Relaxed structures: Pnnm RuP2(010) on Pnnm FeAs2(010)

1 cell of RuP2(010) on 1 of FeAs2(010), with [001] along [001]; the film is strained by +2.7% and −0.9% in the plane and −0.4% along its normal. The learned potential PET-MAD placed the film on the substrate, for up to three pairs of terminations. DFT then relaxed up to 6 Å on each side of the interface, with the rest of the substrate held and the rest of the film rigid, and the same atoms of each slab alone.

The interface (16 As, 8 Fe, 16 P and 8 Ru atoms), relaxed in r2SCAN+rVV10:
48
Lattice="2.8636 0 0 0 5.2411 0 0 0 60.48" pbc="T T F"
As 0.003 4.291 7.377
Fe 1.431 2.688 8.335
As 0.005 0.962 9.019
As 1.433 3.563 10.407
Fe 0.003 0.005 11.195
As 1.434 1.667 12.012
As 0 4.306 13.332
Fe 1.432 2.621 14.15
As 0 0.936 14.968
As 1.432 3.556 16.308
Fe 0 0 17.126
As 1.432 1.685 17.944
As 0 4.306 19.284
Fe 1.432 2.621 20.102
As 0 0.936 20.92
As 1.432 3.556 22.26
Fe 0 0 23.078
As 1.432 1.685 23.896
As 2.863 4.308 25.234
Fe 1.431 2.626 26.052
As 2.863 0.933 26.867
As 1.431 3.568 28.204
Fe 2.862 5.236 29.064
As 1.43 1.699 29.783
P 2.862 4.443 31.183
Ru 1.43 2.701 32.008
P 2.861 0.928 32.699
P 1.43 3.559 34.167
Ru 2.861 0.074 34.902
P 1.429 1.838 35.636
P 2.861 4.463 37.094
Ru 1.43 2.7 37.832
P 0 0.932 38.568
P 1.433 3.552 40.026
Ru 0.001 0.075 40.764
P 1.43 1.842 41.5
P 2.861 4.463 42.959
Ru 1.43 2.7 43.697
P 0 0.932 44.433
P 1.433 3.552 45.891
Ru 0.001 0.075 46.629
P 1.43 1.842 47.365
P 0.003 4.446 48.823
Ru 1.433 2.698 49.541
P 0.003 0.936 50.283
P 1.43 3.583 51.754
Ru 2.862 0.128 52.376
P 1.423 1.851 53.169

The slab of Pnnm FeAs2(010) alone (16 As and 8 Fe atoms), relaxed in r2SCAN+rVV10:
24
Lattice="2.8636 0 0 0 5.2411 0 0 0 35.84" pbc="T T F"
As 0.003 4.291 6.681
Fe 1.431 2.688 7.64
As 0.005 0.962 8.324
As 1.433 3.563 9.712
Fe 0.003 0.005 10.5
As 1.434 1.667 11.317
As 0 4.306 12.637
Fe 1.432 2.621 13.455
As 0 0.936 14.273
As 1.432 3.556 15.613
Fe 0 0 16.431
As 1.432 1.685 17.249
As 0 4.306 18.589
Fe 1.432 2.621 19.407
As 0 0.936 20.225
As 1.432 3.556 21.565
Fe 0 0 22.383
As 1.432 1.685 23.201
As 0 4.293 24.542
Fe 1.432 2.617 25.36
As 0 0.941 26.158
As 1.431 3.532 27.564
Fe 2.863 0.05 28.212
As 1.431 1.643 29.23

The strained slab of Pnnm RuP2(010) alone (16 P and 8 Ru atoms), relaxed in r2SCAN+rVV10:
24
Lattice="2.8636 0 0 0 5.2411 0 0 0 35.84" pbc="T T F"
P 2.858 4.465 6.905
Ru 1.426 2.768 7.784
P 2.858 0.93 8.37
P 1.426 3.549 9.849
Ru 2.858 0.069 10.588
P 1.426 1.819 11.317
P 2.858 4.46 12.775
Ru 1.426 2.697 13.514
P 2.861 0.929 14.249
P 1.429 3.549 15.708
Ru 2.861 0.072 16.446
P 1.427 1.839 17.182
P 2.858 4.46 18.64
Ru 1.426 2.697 19.378
P 2.861 0.929 20.114
P 1.429 3.549 21.573
Ru 2.861 0.072 22.311
P 1.427 1.839 23.047
P 2.863 4.443 24.505
Ru 1.429 2.695 25.222
P 0 0.933 25.965
P 1.426 3.58 27.435
Ru 2.859 0.125 28.057
P 1.419 1.848 28.851
